Relaxed surfaces of NbRhO4 (I41md)

Miller indices refer to the conventional cell with roughly a = 6.7 Å, c = 6.0 Å. A slab's termination, or an adsorbate's site, needn't be the most stable one. Unless it was free, the lattice is the bulk crystal's, which may come from another functional.

A (100) slab (8 Nb, 32 O and 8 Rh atoms), relaxed in r2SCAN:
48
Lattice="5.99 0 0 0 6.7015 0 0 0 27.5706" pbc="T T F"
O 5.964 3.351 7.258
O 2.955 3.351 7.453
Nb 1.387 3.351 8.399
O 1.44 1.256 8.635
O 1.44 5.445 8.635
O 4.6 1.338 8.658
Rh 4.52 3.351 8.683
O 4.6 5.363 8.658
Rh 3.042 0 8.814
Nb 5.946 0 9.024
O 0.127 3.351 9.993
O 2.996 3.351 10.02
O 3.07 0 10.764
O 5.973 0 10.87
Nb 2.91 3.351 11.877
Rh 0.002 3.351 11.989
Rh 1.513 0 12.146
O 1.56 1.991 12.084
O 4.443 2.015 12.069
O 1.56 4.71 12.084
O 4.443 4.687 12.069
Nb 4.367 0 12.3
O 5.933 0 13.421
O 2.996 0 13.565
O 0.001 3.351 14.006
O 2.938 3.351 14.15
Nb 1.372 3.351 15.271
Rh 4.508 3.351 15.425
O 1.448 1.336 15.501
O 4.555 1.36 15.487
O 4.555 5.342 15.487
O 1.448 5.366 15.501
Rh 2.997 0 15.581
Nb 5.905 0 15.694
O 2.978 3.351 16.701
O 0.075 3.351 16.807
O 0.001 0 17.55
O 3.122 0 17.578
Nb 2.951 3.351 18.546
Rh 0.047 3.351 18.757
Rh 1.525 0 18.887
O 1.605 2.013 18.912
O 4.435 2.094 18.936
O 4.435 4.607 18.936
O 1.605 4.689 18.912
Nb 4.382 0 19.171
O 5.95 0 20.117
O 2.969 0 20.313
